Relaxed structures from a DFT study of O at the coincidence interface of Ir(111) with Al-terminated α-Al2O3(0001)

They can include metastable forms and reference structures, such as a clean host or a free molecule. Learned potentials proposed many of the starting structures, and made any amorphous part.

A periodic cell (Al32Ir72O49), relaxed in r2SCAN with the first 28 atoms held:
153
Lattice="8.1561 4.7089 0 -8.1561 4.7089 0 0 0 22.6307" pbc="T T T"
O 1.307 0.859 19.34
O 2.683 3.057 19.34
O -2.771 3.213 19.34
O 0.092 3.15 19.34
O 5.385 3.213 19.34
O -1.395 5.411 19.34
O 6.761 5.411 19.34
O -3.987 5.504 19.34
O 4.17 5.504 19.34
O 1.307 5.568 19.34
O 2.683 7.766 19.34
O 0.092 7.859 19.34
Al -1.358 2.355 19.855
Al -5.436 4.71 19.855
Al 2.72 4.71 19.855
Al -1.358 7.064 19.855
Ir 1.306 0.819 21.893
Ir 2.718 3.076 21.893
Ir -2.772 3.174 21.893
Ir 0.058 3.17 21.893
Ir 5.384 3.174 21.893
Ir -1.36 5.43 21.893
Ir 6.796 5.43 21.893
Ir -4.02 5.525 21.893
Ir 1.306 5.528 21.893
Ir 4.136 5.525 21.893
Ir 2.718 7.785 21.893
Ir 0.058 7.879 21.893
Ir -1.358 2.354 1.425
Ir -5.438 4.708 1.425
Ir 2.719 4.709 1.423
Ir -1.359 7.064 1.426
Ir 0.001 0 1.458
Ir -4.077 2.354 1.459
Ir 1.359 2.354 1.463
Ir 4.078 2.354 1.459
Ir -2.718 4.709 1.461
Ir 0.001 4.71 1.459
Ir 5.439 4.709 1.464
Ir 1.359 7.065 1.463
Ir -2.714 1.569 3.634
Ir 0.001 1.571 3.635
Ir -6.795 3.925 3.634
Ir -4.078 3.928 3.631
Ir -1.359 3.922 3.63
Ir 1.363 3.924 3.63
Ir 4.079 3.928 3.631
Ir -5.438 6.277 3.634
Ir -2.715 6.279 3.63
Ir 0.001 6.283 3.634
Ir 2.718 6.277 3.631
Ir -1.357 8.633 3.635
Ir -1.359 0.787 5.861
Ir 1.363 0.787 5.861
Ir -5.433 3.14 5.861
Ir -2.716 3.142 5.856
Ir 0.003 3.143 5.862
Ir 2.721 3.142 5.856
Ir 5.438 3.14 5.861
Ir -4.075 5.495 5.856
Ir -1.358 5.495 5.856
Ir 1.363 5.495 5.857
Ir 4.079 5.495 5.857
Ir 0.002 7.848 5.861
Ir -1.363 2.366 8.029
Ir 1.37 2.365 8.028
Ir -5.423 4.713 8.029
Ir -2.716 4.71 8.024
Ir 2.722 4.711 8.026
Ir 5.43 4.712 8.027
Ir -1.361 7.055 8.029
Ir 1.367 7.055 8.027
Ir 0.003 0.002 8.059
Ir -4.068 2.353 8.068
Ir 4.075 2.353 8.065
Ir 0.003 4.719 8.068
Ir 0.003 1.78 10.207
Ir -6.614 3.821 10.207
Ir 6.618 3.821 10.207
Ir -1.418 3.923 10.246
Ir 1.421 3.921 10.246
Ir -4.048 3.979 10.246
Ir 4.056 3.98 10.245
Ir -2.683 6.23 10.245
Ir 2.687 6.23 10.246
Ir -2.674 1.545 10.253
Ir 2.675 1.547 10.252
Ir 0.004 6.33 10.253
O 0.002 0.001 11.086
Al 4.069 2.353 12.343
Al 0.004 4.719 12.343
Al 4.086 7.056 12.343
Al 0.001 0.001 12.868
O 2.623 1.552 12.863
O -1.44 3.936 12.882
O 1.407 3.866 12.882
O -4.027 3.99 12.882
O 4.107 3.995 12.883
O -2.686 6.203 12.882
O 5.503 6.205 12.862
O 2.645 6.268 12.883
O 0.034 6.373 12.863
O 0.047 1.704 12.953
O 6.66 3.898 12.953
O 1.453 8.528 12.953
Al -1.37 2.384 13.784
Al -5.405 4.705 13.784
Al 2.72 4.71 13.766
Al -1.378 7.039 13.784
Al -2.718 4.71 14.028
Al 1.36 2.381 14.053
Al 5.416 4.696 14.053
Al 1.384 7.052 14.054
O -1.355 0.883 15.02
O -2.616 3.091 15.025
O 2.71 3.251 15.027
O -6.712 5.443 15.02
O -4.169 5.431 15.025
O 1.461 5.448 15.027
O 3.989 5.431 15.027
O -1.367 5.606 15.025
O -0.085 7.802 15.02
O -0.095 3.095 15.054
O -5.427 3.246 15.054
O -2.63 7.788 15.054
Al 0.001 0.001 15.914
Al 4.071 2.349 15.873
Al -4.067 2.35 15.873
Al 0 4.72 15.873
Al -1.349 2.367 16.355
Al -5.431 4.696 16.355
Al 2.72 4.71 16.352
Al -1.373 7.066 16.355
O 0.006 1.461 17.212
O 2.807 1.625 17.201
O -4.065 3.815 17.212
O 4.081 3.815 17.209
O -1.269 3.99 17.212
O 1.265 3.978 17.209
O 6.891 3.984 17.212
O 0.005 6.176 17.201
O -2.819 6.324 17.212
O 2.814 6.336 17.209
O 5.347 6.327 17.201
O 1.263 8.684 17.212
Al 1.362 2.357 18.177
Al -2.718 4.71 18.181
Al 5.436 4.71 18.177
Al 1.362 7.062 18.178
Al -4.076 2.355 18.443
Al 4.079 2.354 18.443
Al 0.001 4.71 18.442
Al 0.001 0.001 18.457

A periodic cell (Al32Ir72O49), relaxed in r2SCAN with the first 28 atoms held:
153
Lattice="8.1561 4.7089 0 -8.1561 4.7089 0 0 0 22.6307" pbc="T T T"
O 1.307 0.859 19.34
O 2.683 3.057 19.34
O -2.771 3.213 19.34
O 0.092 3.15 19.34
O 5.385 3.213 19.34
O -1.395 5.411 19.34
O 6.761 5.411 19.34
O -3.987 5.504 19.34
O 4.17 5.504 19.34
O 1.307 5.568 19.34
O 2.683 7.766 19.34
O 0.092 7.859 19.34
Al -1.358 2.355 19.855
Al -5.436 4.71 19.855
Al 2.72 4.71 19.855
Al -1.358 7.064 19.855
Ir 1.306 0.819 21.893
Ir 2.718 3.076 21.893
Ir -2.772 3.174 21.893
Ir 0.058 3.17 21.893
Ir 5.384 3.174 21.893
Ir -1.36 5.43 21.893
Ir 6.796 5.43 21.893
Ir -4.02 5.525 21.893
Ir 1.306 5.528 21.893
Ir 4.136 5.525 21.893
Ir 2.718 7.785 21.893
Ir 0.058 7.879 21.893
Ir -1.359 2.349 1.427
Ir -5.438 4.705 1.427
Ir 2.718 4.706 1.426
Ir -1.358 7.06 1.427
Ir 1.356 2.352 1.465
Ir -2.72 4.706 1.464
Ir 0.003 4.705 1.462
Ir 5.437 4.707 1.464
Ir -4.078 7.061 1.461
Ir 1.358 7.058 1.465
Ir 4.078 7.059 1.462
Ir -0.002 9.414 1.462
Ir 0.001 1.562 3.642
Ir -6.792 3.924 3.631
Ir -4.079 3.92 3.639
Ir -1.363 3.922 3.632
Ir 1.362 3.919 3.642
Ir 4.077 3.913 3.634
Ir -5.436 6.273 3.635
Ir -2.719 6.274 3.635
Ir -0.002 6.271 3.642
Ir 2.721 6.274 3.64
Ir 5.436 6.277 3.639
Ir -1.361 8.626 3.641
Ir 4.079 5.468 5.849
Ir 1.352 0.786 5.861
Ir -2.722 3.126 5.868
Ir -0.011 3.144 5.856
Ir 2.715 3.135 5.871
Ir -4.076 5.493 5.867
Ir -1.35 5.495 5.86
Ir 1.362 5.485 5.876
Ir 6.797 5.487 5.875
Ir -2.714 7.843 5.87
Ir 2.724 7.836 5.866
Ir 0.014 7.852 5.855
Ir -1.36 2.353 8.046
Ir 1.352 2.35 8.027
Ir -5.434 4.71 8.033
Ir -2.721 4.71 8.034
Ir -1.351 7.059 8.025
Ir 1.364 7.06 8.041
Ir -0.006 4.699 8.091
Ir 2.727 4.699 8.071
Ir 5.431 4.698 8.063
Ir 4.079 7.035 8.057
Ir -4.077 7.057 8.089
Ir 0.007 9.408 8.09
Ir 2.517 1.643 10.218
Ir -4.078 3.726 10.19
Ir -2.522 6.348 10.216
Ir -0.03 1.583 10.262
Ir -1.385 3.896 10.264
Ir 1.372 3.92 10.277
Ir 4.081 3.945 10.316
Ir 6.78 3.921 10.268
Ir 2.677 6.247 10.263
Ir 5.474 6.243 10.258
Ir 0.029 6.291 10.253
Ir 1.378 8.602 10.256
O -4.087 5.508 11.108
Al -4.07 2.422 12.392
Al -8.134 4.71 12.37
Al -0.02 4.725 12.373
Al -4.073 6.95 12.399
O 1.402 3.858 12.838
O 4.113 3.961 12.777
O 5.487 6.203 12.835
O 2.642 6.267 12.822
O 0.032 1.655 12.861
O -1.461 3.916 12.861
O 6.721 3.915 12.856
O 0.047 6.37 12.883
O 1.437 8.564 12.869
O 2.605 1.581 12.975
O -2.642 6.213 12.99
O -4.027 3.972 13.086
Al 2.73 4.7 13.72
Al -1.365 2.355 13.758
Al -5.444 4.717 13.83
Al -1.34 7.076 13.796
Al 1.353 2.36 14.049
Al 5.445 4.705 14
Al 1.373 7.063 14.03
Al -2.716 4.72 14.101
O -1.364 0.892 15
O -0.086 3.086 15.009
O 2.721 3.27 15.01
O -6.713 5.448 15.048
O 1.468 5.443 14.997
O 3.994 5.439 14.97
O -2.615 7.825 15.029
O -0.084 7.793 15.021
O -2.593 3.082 15.052
O -5.476 3.24 15.063
O -4.175 5.442 15.093
O -1.348 5.607 15.056
Al -4.078 2.354 15.855
Al 4.082 2.373 15.869
Al 0.017 4.71 15.866
Al 8.148 4.711 15.866
Al -1.361 2.357 16.345
Al 2.722 4.712 16.324
Al -5.439 4.716 16.375
Al -1.354 7.062 16.358
O 0 1.465 17.204
O 2.804 1.641 17.218
O -4.069 3.813 17.214
O 4.083 3.822 17.198
O -1.262 3.984 17.21
O 1.266 3.977 17.195
O 6.891 3.986 17.204
O 0.017 6.174 17.207
O -2.81 6.337 17.215
O 2.816 6.331 17.197
O 5.34 6.321 17.199
O 1.26 8.686 17.219
Al 1.358 2.358 18.172
Al -2.716 4.71 18.173
Al 5.438 4.71 18.17
Al 1.364 7.064 18.172
Al 0.001 0.001 18.44
Al -4.075 2.353 18.435
Al 4.078 2.356 18.44
Al 0.002 4.711 18.438

A periodic cell (Al32Ir71O49), relaxed in r2SCAN with the first 28 atoms held:
152
Lattice="8.1561 4.7089 0 -8.1561 4.7089 0 0 0 22.6307" pbc="T T T"
O 1.307 0.859 19.34
O 2.683 3.057 19.34
O -2.771 3.213 19.34
O 0.092 3.15 19.34
O 5.385 3.213 19.34
O -1.395 5.411 19.34
O 6.761 5.411 19.34
O -3.987 5.504 19.34
O 4.17 5.504 19.34
O 1.307 5.568 19.34
O 2.683 7.766 19.34
O 0.092 7.859 19.34
Al -1.358 2.355 19.855
Al -5.436 4.71 19.855
Al 2.72 4.71 19.855
Al -1.358 7.064 19.855
Ir 1.306 0.819 21.893
Ir 2.718 3.076 21.893
Ir -2.772 3.174 21.893
Ir 0.058 3.17 21.893
Ir 5.384 3.174 21.893
Ir -1.36 5.43 21.893
Ir 6.796 5.43 21.893
Ir -4.02 5.525 21.893
Ir 1.306 5.528 21.893
Ir 4.136 5.525 21.893
Ir 2.718 7.785 21.893
Ir 0.058 7.879 21.893
Ir -1.344 2.362 1.435
Ir -5.423 4.716 1.435
Ir 2.734 4.72 1.439
Ir -1.343 7.071 1.435
Ir -4.063 2.362 1.473
Ir 1.378 2.362 1.476
Ir -8.146 4.713 1.476
Ir -2.699 4.715 1.478
Ir 0.015 4.716 1.475
Ir 5.456 4.718 1.478
Ir -4.063 7.069 1.473
Ir 1.376 7.07 1.475
Ir 0.027 1.583 3.65
Ir -2.699 1.583 3.658
Ir -6.773 3.94 3.654
Ir -4.056 3.938 3.654
Ir -1.329 3.934 3.666
Ir 1.385 3.936 3.654
Ir 4.102 3.935 3.652
Ir -5.41 6.289 3.663
Ir -2.696 6.292 3.652
Ir 0.026 6.289 3.658
Ir 2.745 6.299 3.67
Ir -1.341 8.64 3.669
Ir -1.318 0.81 5.889
Ir 1.389 0.803 5.904
Ir -5.406 3.159 5.893
Ir -2.695 3.16 5.901
Ir 0.021 3.166 5.884
Ir 2.749 3.151 5.889
Ir 5.479 3.165 5.886
Ir -4.047 5.512 5.901
Ir -1.334 5.517 5.898
Ir 1.381 5.511 5.9
Ir 4.115 5.514 5.898
Ir 0.039 7.867 5.9
Ir -4.053 2.382 8.126
Ir -1.319 2.38 8.07
Ir 1.409 2.359 8.08
Ir -8.097 4.734 8.14
Ir -2.703 4.745 8.112
Ir 0.042 4.72 8.125
Ir 2.753 4.714 8.056
Ir 5.476 4.728 8.073
Ir -5.401 4.774 8.127
Ir -4.043 7.074 8.099
Ir -1.327 7.086 8.092
Ir 1.403 7.085 8.083
Ir 4.244 3.99 10.23
Ir -2.647 1.582 10.304
Ir 0.014 1.593 10.27
Ir -6.735 3.915 10.279
Ir -1.316 3.941 10.28
Ir 1.356 3.896 10.283
Ir 6.821 3.946 10.296
Ir -4.019 3.982 10.285
Ir -2.599 6.25 10.306
Ir 0.084 6.314 10.322
Ir 2.747 6.323 10.274
O 2.851 2.736 10.807
Al 3.886 2.328 12.276
Al 0.018 0.014 12.356
Al -0.004 4.68 12.383
Al 4.052 7.052 12.354
O -2.736 6.231 12.719
O 0.02 1.665 12.843
O 6.707 3.922 12.818
O -4.067 4.013 12.808
O 5.478 6.199 12.829
O 0.01 6.361 12.799
O 1.412 8.539 12.836
O 1.387 3.845 12.925
O -1.477 3.913 12.85
O 4.104 3.974 12.856
O 2.609 6.248 12.855
O 2.583 1.529 13.005
Al -1.41 7.057 13.692
Al -1.379 2.346 13.753
Al -5.457 4.686 13.782
Al 2.717 4.691 13.768
Al -2.75 4.705 13.987
Al 5.416 4.69 13.993
Al 1.337 7.047 14.012
Al 1.352 2.335 14.063
O -1.386 5.597 14.946
O -1.384 0.88 14.988
O -2.643 3.082 14.983
O -0.115 3.066 15.016
O -5.456 3.23 14.995
O 2.698 3.254 15.046
O -6.727 5.415 15.046
O -4.163 5.404 15.018
O 1.438 5.449 15.007
O 3.981 5.428 14.998
O -2.635 7.777 14.972
O -0.115 7.776 14.975
Al -0.019 4.707 15.845
Al -4.086 7.048 15.846
Al 4.069 7.054 15.851
Al -0.026 9.399 15.855
Al -1.367 2.349 16.335
Al -5.453 4.701 16.35
Al 2.711 4.698 16.344
Al -1.37 7.059 16.309
O -0.006 1.456 17.199
O 2.807 1.622 17.199
O -4.08 3.808 17.195
O 4.087 3.812 17.195
O -1.28 3.985 17.184
O 1.251 3.971 17.197
O 6.88 3.976 17.182
O -0.009 6.166 17.179
O -2.817 6.324 17.183
O 2.805 6.331 17.194
O 5.335 6.324 17.189
O 1.252 8.666 17.199
Al 1.356 2.353 18.172
Al -2.723 4.709 18.169
Al 5.436 4.707 18.17
Al 1.355 7.059 18.171
Al 4.078 2.355 18.433
Al -0.003 4.708 18.432
Al 4.077 7.063 18.435
Al 0 9.417 18.435

A periodic cell (Al32Ir72O49), relaxed in r2SCAN with the first 28 atoms held:
153
Lattice="8.1561 4.7089 0 -8.1561 4.7089 0 0 0 22.6307" pbc="T T T"
O 1.307 0.859 19.34
O 2.683 3.057 19.34
O -2.771 3.213 19.34
O 0.092 3.15 19.34
O 5.385 3.213 19.34
O -1.395 5.411 19.34
O 6.761 5.411 19.34
O -3.987 5.504 19.34
O 4.17 5.504 19.34
O 1.307 5.568 19.34
O 2.683 7.766 19.34
O 0.092 7.859 19.34
Al -1.358 2.355 19.855
Al -5.436 4.71 19.855
Al 2.72 4.71 19.855
Al -1.358 7.064 19.855
Ir 1.306 0.819 21.893
Ir 2.718 3.076 21.893
Ir -2.772 3.174 21.893
Ir 0.058 3.17 21.893
Ir 5.384 3.174 21.893
Ir -1.36 5.43 21.893
Ir 6.796 5.43 21.893
Ir -4.02 5.525 21.893
Ir 1.306 5.528 21.893
Ir 4.136 5.525 21.893
Ir 2.718 7.785 21.893
Ir 0.058 7.879 21.893
Ir -1.359 2.354 1.428
Ir -5.438 4.71 1.424
Ir 2.72 4.709 1.423
Ir -1.359 7.062 1.423
Ir 0 0 1.46
Ir -4.077 2.354 1.46
Ir 1.36 2.355 1.465
Ir 4.079 2.355 1.459
Ir -2.719 4.71 1.465
Ir 0 4.708 1.46
Ir 5.437 4.709 1.465
Ir 1.359 7.064 1.462
Ir -2.719 1.57 3.635
Ir 0.002 1.569 3.636
Ir -4.078 3.923 3.635
Ir -1.357 3.926 3.635
Ir 1.359 3.926 3.634
Ir 4.078 3.923 3.635
Ir -5.434 6.279 3.635
Ir -2.719 6.28 3.635
Ir 0.003 6.278 3.634
Ir 2.721 6.281 3.633
Ir -1.355 8.633 3.634
Ir 1.358 8.633 3.633
Ir -2.729 3.147 5.854
Ir 0.013 3.147 5.853
Ir 2.731 3.141 5.86
Ir -6.795 5.493 5.869
Ir -4.081 5.503 5.859
Ir -1.356 5.495 5.869
Ir 1.363 5.5 5.864
Ir 4.079 5.495 5.869
Ir 6.799 5.481 5.854
Ir -2.722 7.84 5.861
Ir 0.006 7.845 5.863
Ir 2.715 7.847 5.864
Ir -1.357 2.355 7.978
Ir 1.37 2.367 8.029
Ir -5.431 4.706 8.049
Ir -2.73 4.712 8.028
Ir 2.717 4.709 8.048
Ir 5.446 4.697 8.029
Ir -1.355 7.069 8.05
Ir -4.09 2.365 8.066
Ir 4.08 2.355 8.09
Ir 0.017 4.718 8.066
Ir 1.361 7.064 8.063
Ir 0.002 9.401 8.065
Ir 0.086 1.522 10.181
Ir -1.36 4.021 10.182
Ir 5.357 6.231 10.18
Ir 2.697 1.571 10.262
Ir 1.398 3.904 10.27
Ir 4.093 3.944 10.261
Ir -4.079 3.968 10.271
Ir -2.707 6.259 10.261
Ir 0.014 6.316 10.28
Ir 2.683 6.271 10.276
Ir -1.394 8.61 10.271
Ir 1.386 8.603 10.277
O -1.356 2.355 11.225
Al 0.008 0.053 12.386
Al 4.079 2.356 12.375
Al -0.048 4.688 12.386
Al 4.122 7.031 12.385
O 1.4 3.84 12.827
O 6.705 3.932 12.825
O -4.024 4.001 12.825
O 2.627 6.26 12.816
O 0.031 6.369 12.814
O 1.424 8.562 12.816
O 2.63 1.559 12.863
O 4.114 4.009 12.865
O -2.663 6.207 12.864
O 0.057 1.607 13.077
O -1.418 3.954 13.077
O 5.444 6.213 13.077
Al -5.423 4.7 13.744
Al 2.705 4.703 13.745
Al -1.356 7.08 13.744
Al -1.358 2.355 13.864
Al 1.361 7.064 13.992
Al 1.358 2.344 14.08
Al -2.706 4.713 14.08
Al 5.43 4.718 14.08
O -5.432 3.234 14.979
O 2.709 3.245 15.008
O -6.663 5.423 15.044
O -4.162 5.433 15.008
O 1.44 5.444 14.979
O 3.951 5.416 15.045
O -1.362 5.645 15.044
O -2.621 7.806 15.008
O -0.082 7.805 14.979
O -1.382 0.881 15.103
O -2.622 3.112 15.103
O -0.07 3.071 15.103
Al 4.079 2.355 15.861
Al -8.144 4.708 15.866
Al -0.002 4.719 15.866
Al 4.073 7.056 15.866
Al -5.437 4.708 16.34
Al 2.719 4.711 16.341
Al -1.357 7.064 16.34
Al -1.358 2.355 16.392
O 0.015 1.457 17.227
O 2.814 1.631 17.2
O -4.085 3.819 17.21
O 4.085 3.813 17.2
O -1.267 3.993 17.227
O 1.272 3.985 17.21
O 0.013 6.176 17.199
O -2.817 6.33 17.2
O 2.803 6.341 17.199
O 5.334 6.324 17.227
O -1.262 8.68 17.21
O 1.265 8.675 17.199
Al 1.363 2.357 18.172
Al -2.721 4.711 18.172
Al 5.439 4.706 18.172
Al 1.361 7.064 18.17
Al -4.079 2.355 18.439
Al 4.079 2.355 18.435
Al -8.154 4.708 18.439
Al 0.002 4.712 18.439

A periodic cell (Al32Ir72O49), relaxed in r2SCAN with the first 28 atoms held:
153
Lattice="8.1561 4.7089 0 -8.1561 4.7089 0 0 0 22.6307" pbc="T T T"
O 1.307 0.859 19.34
O 2.683 3.057 19.34
O -2.771 3.213 19.34
O 0.092 3.15 19.34
O 5.385 3.213 19.34
O -1.395 5.411 19.34
O 6.761 5.411 19.34
O -3.987 5.504 19.34
O 4.17 5.504 19.34
O 1.307 5.568 19.34
O 2.683 7.766 19.34
O 0.092 7.859 19.34
Al -1.358 2.355 19.855
Al -5.436 4.71 19.855
Al 2.72 4.71 19.855
Al -1.358 7.064 19.855
Ir 1.306 0.819 21.893
Ir 2.718 3.076 21.893
Ir -2.772 3.174 21.893
Ir 0.058 3.17 21.893
Ir 5.384 3.174 21.893
Ir -1.36 5.43 21.893
Ir 6.796 5.43 21.893
Ir -4.02 5.525 21.893
Ir 1.306 5.528 21.893
Ir 4.136 5.525 21.893
Ir 2.718 7.785 21.893
Ir 0.058 7.879 21.893
Ir -1.359 2.354 1.427
Ir -5.437 4.708 1.426
Ir 2.719 4.709 1.426
Ir -1.359 7.063 1.424
Ir 0 0.001 1.459
Ir -4.077 2.354 1.457
Ir 1.359 2.355 1.464
Ir 4.078 2.354 1.459
Ir -2.72 4.71 1.461
Ir 0.002 4.708 1.459
Ir 5.439 4.71 1.46
Ir 1.359 7.062 1.461
Ir -2.719 1.572 3.633
Ir -0.001 1.57 3.635
Ir -6.797 3.926 3.631
Ir -4.078 3.923 3.634
Ir -1.356 3.926 3.632
Ir 1.361 3.927 3.634
Ir 4.079 3.923 3.631
Ir -5.433 6.278 3.634
Ir -2.717 6.283 3.632
Ir -0.002 6.278 3.632
Ir 2.723 6.279 3.634
Ir -1.354 8.631 3.632
Ir -1.356 0.784 5.865
Ir -2.726 3.141 5.858
Ir -0.009 3.148 5.852
Ir 2.733 3.146 5.851
Ir -6.795 5.482 5.852
Ir -4.075 5.496 5.866
Ir -1.359 5.5 5.861
Ir 1.359 5.495 5.866
Ir 4.086 5.503 5.857
Ir -2.711 7.848 5.862
Ir -0.002 7.845 5.862
Ir 2.725 7.841 5.856
Ir -1.366 2.369 8.024
Ir 1.362 2.356 7.98
Ir -5.441 4.696 8.023
Ir -2.712 4.71 8.043
Ir 2.737 4.712 8.024
Ir 5.439 4.708 8.041
Ir 1.361 7.068 8.042
Ir -4.076 2.356 8.088
Ir 4.096 2.366 8.062
Ir -0.014 4.72 8.061
Ir -1.357 7.065 8.066
Ir 0.004 9.401 8.062
Ir -0.089 1.519 10.176
Ir 1.362 4.031 10.177
Ir -5.345 6.225 10.177
Ir -2.697 1.569 10.256
Ir -4.083 3.942 10.257
Ir -1.396 3.911 10.263
Ir 4.087 3.965 10.263
Ir -2.681 6.266 10.28
Ir -0.005 6.317 10.278
Ir 2.71 6.264 10.258
Ir -1.386 8.611 10.277
Ir 1.394 8.607 10.263
O 1.362 2.357 11.188
Al 0.007 0.049 12.389
Al 4.034 2.337 12.389
Al -4.076 2.355 12.378
Al 0.04 4.68 12.389
O -1.441 3.899 12.841
O 6.705 3.916 12.815
O 4.099 4.01 12.842
O -2.663 6.203 12.812
O 0.04 6.364 12.813
O 1.424 8.575 12.84
O -4.045 4.013 12.864
O 5.499 6.207 12.865
O 2.628 6.263 12.863
O 0.046 1.601 13.08
O 2.671 1.593 13.08
O 1.366 3.871 13.08
Al -1.358 7.064 13.725
Al -1.361 2.355 13.806
Al -5.435 4.706 13.805
Al 2.722 4.713 13.805
Al -2.718 4.708 14.019
Al 5.438 4.71 14.019
Al 1.362 7.065 14.018
Al 1.361 2.355 14.14
O -2.627 3.097 15.01
O -5.444 3.239 15.009
O 3.997 5.438 15.01
O -1.354 5.606 14.982
O -2.623 7.789 14.983
O -0.098 7.796 14.982
O -1.405 0.881 15.058
O -0.116 3.081 15.095
O 2.727 3.272 15.095
O -6.685 5.422 15.095
O -4.136 5.406 15.057
O 1.467 5.488 15.057
Al -4.077 2.355 15.859
Al 0.006 4.724 15.866
Al 8.143 4.706 15.866
Al -4.066 7.053 15.866
Al -1.358 7.064 16.325
Al -1.358 2.36 16.366
Al -5.44 4.707 16.366
Al 2.724 4.707 16.366
O 0.002 1.457 17.221
O 2.817 1.628 17.221
O -4.074 3.812 17.209
O 4.1 3.821 17.214
O -1.278 3.994 17.214
O 1.262 3.981 17.221
O -0.001 6.175 17.198
O -2.807 6.333 17.198
O 2.816 6.338 17.21
O 5.339 6.333 17.21
O -1.266 8.684 17.198
O 1.26 8.668 17.214
Al 1.361 2.355 18.174
Al -2.72 4.712 18.17
Al 5.442 4.71 18.17
Al 1.36 7.061 18.17
Al -4.077 2.355 18.438
Al 4.081 2.358 18.438
Al -8.153 4.707 18.438
Al -0.002 4.71 18.438

A periodic cell (Al32Ir72O49), relaxed in r2SCAN with the first 28 atoms held:
153
Lattice="8.1561 4.7089 0 -8.1561 4.7089 0 0 0 22.6307" pbc="T T T"
O 1.307 0.859 19.34
O 2.683 3.057 19.34
O -2.771 3.213 19.34
O 0.092 3.15 19.34
O 5.385 3.213 19.34
O -1.395 5.411 19.34
O 6.761 5.411 19.34
O -3.987 5.504 19.34
O 4.17 5.504 19.34
O 1.307 5.568 19.34
O 2.683 7.766 19.34
O 0.092 7.859 19.34
Al -1.358 2.355 19.855
Al -5.436 4.71 19.855
Al 2.72 4.71 19.855
Al -1.358 7.064 19.855
Ir 1.306 0.819 21.893
Ir 2.718 3.076 21.893
Ir -2.772 3.174 21.893
Ir 0.058 3.17 21.893
Ir 5.384 3.174 21.893
Ir -1.36 5.43 21.893
Ir 6.796 5.43 21.893
Ir -4.02 5.525 21.893
Ir 1.306 5.528 21.893
Ir 4.136 5.525 21.893
Ir 2.718 7.785 21.893
Ir 0.058 7.879 21.893
Ir -1.361 2.346 1.428
Ir -5.441 4.708 1.433
Ir 2.718 4.707 1.433
Ir -1.362 7.065 1.433
Ir 1.357 2.353 1.471
Ir 4.082 2.356 1.464
Ir -2.721 4.708 1.47
Ir -0.002 4.707 1.467
Ir 5.438 4.706 1.473
Ir 8.152 4.706 1.47
Ir 1.35 7.066 1.466
Ir 4.076 7.062 1.467
Ir 0 1.57 3.65
Ir -6.797 3.925 3.649
Ir -4.081 3.924 3.647
Ir -1.361 3.911 3.635
Ir 1.358 3.923 3.646
Ir 4.073 3.926 3.649
Ir -5.433 6.28 3.638
Ir -2.719 6.274 3.648
Ir -0.005 6.274 3.648
Ir 2.707 6.281 3.635
Ir 5.431 6.278 3.647
Ir -1.361 8.631 3.66
Ir -1.362 5.456 5.85
Ir 4.044 5.509 5.849
Ir 1.382 0.797 5.856
Ir -2.722 3.125 5.879
Ir -0.006 3.129 5.88
Ir 2.726 3.139 5.877
Ir 5.438 3.139 5.906
Ir -4.075 5.499 5.877
Ir 1.346 5.497 5.879
Ir 6.793 5.484 5.901
Ir -0.01 7.849 5.902
Ir 2.708 7.848 5.88
Ir 5.233 4.824 8.03
Ir -1.361 6.827 8.035
Ir 0.193 0.111 8.057
Ir -1.366 2.342 8.085
Ir -4.104 2.389 8.11
Ir 1.382 2.387 8.057
Ir -5.397 4.711 8.061
Ir -2.742 4.669 8.063
Ir 0.017 4.668 8.111
Ir 2.673 4.707 8.066
Ir -4.068 7.068 8.127
Ir 1.345 7.063 8.083
O 6.778 3.913 8.814
Ir 2.678 1.549 10.279
Ir 0.002 1.605 10.3
Ir -6.767 3.907 10.301
Ir -1.412 3.882 10.281
Ir 1.395 3.889 10.285
Ir -4.088 3.975 10.284
Ir 4.064 3.993 10.326
Ir -2.667 6.232 10.33
Ir 5.492 6.232 10.333
Ir 2.654 6.257 10.282
Ir -0.012 6.354 10.338
Ir 6.713 3.887 10.74
Al -4.079 2.362 12.34
Al 4.066 2.35 12.349
Al 0.008 4.698 12.34
Al -8.073 4.753 12.434
O 2.628 1.559 12.887
O 0.049 1.688 12.896
O -1.444 3.922 12.87
O 1.421 3.855 12.872
O 6.733 3.922 12.863
O -4.029 4.008 12.873
O 4.123 4.003 12.873
O -2.666 6.211 12.863
O 5.493 6.211 12.866
O 2.638 6.269 12.867
O 0.045 6.357 12.857
O 1.451 8.547 12.894
Al -1.36 2.367 13.774
Al -5.413 4.711 13.785
Al 2.723 4.712 13.766
Al -1.351 7.049 13.773
Al 1.369 2.367 14.049
Al -2.712 4.709 14.028
Al 5.429 4.72 14.044
Al 1.375 7.06 14.036
O -1.361 0.89 15.006
O -2.615 3.092 15.017
O -0.088 3.085 15.026
O -5.434 3.249 15.026
O 2.72 3.255 15.02
O -6.694 5.447 15.021
O -4.157 5.436 15.019
O 1.462 5.448 15.014
O 3.99 5.438 15.015
O -1.361 5.606 15.012
O -2.612 7.804 15.005
O -0.087 7.793 15.002
Al -4.071 2.357 15.868
Al -8.151 4.711 15.869
Al 0.005 4.713 15.866
Al -4.071 7.066 15.864
Al -1.356 7.066 16.35
Al -1.354 2.36 16.351
Al -5.434 4.709 16.355
Al 2.722 4.711 16.35
O 0.008 1.461 17.199
O 2.813 1.632 17.199
O -4.067 3.817 17.202
O 4.09 3.817 17.197
O -1.266 3.989 17.2
O 1.265 3.976 17.2
O 6.891 3.986 17.196
O 0.01 6.173 17.196
O -2.812 6.331 17.197
O 2.814 6.339 17.2
O 5.345 6.329 17.197
O 1.263 8.682 17.2
Al 1.362 2.356 18.179
Al -2.717 4.71 18.18
Al 5.439 4.71 18.178
Al 1.362 7.064 18.179
Al 0.002 0.001 18.443
Al -4.076 2.355 18.443
Al 4.079 2.356 18.442
Al 0.002 4.71 18.442
